Relaxed crystal structures

Th3Ni4Ge4 (Immm), relaxed in r2SCAN:
{"group": "Immm", "cell": {"a": 4.137, "b": 4.186, "c": 23.561}, "sites": [["Th", "2a", 0, 0, 0], ["Th", "4j", 0.5, 0, 0.3462], ["Ni", "4i", 0, 0, 0.2493], ["Ni", "4j", 0.5, 0, 0.0967], ["Ge", "4i", 0, 0, 0.4462], ["Ge", "4j", 0.5, 0, 0.1978]]}
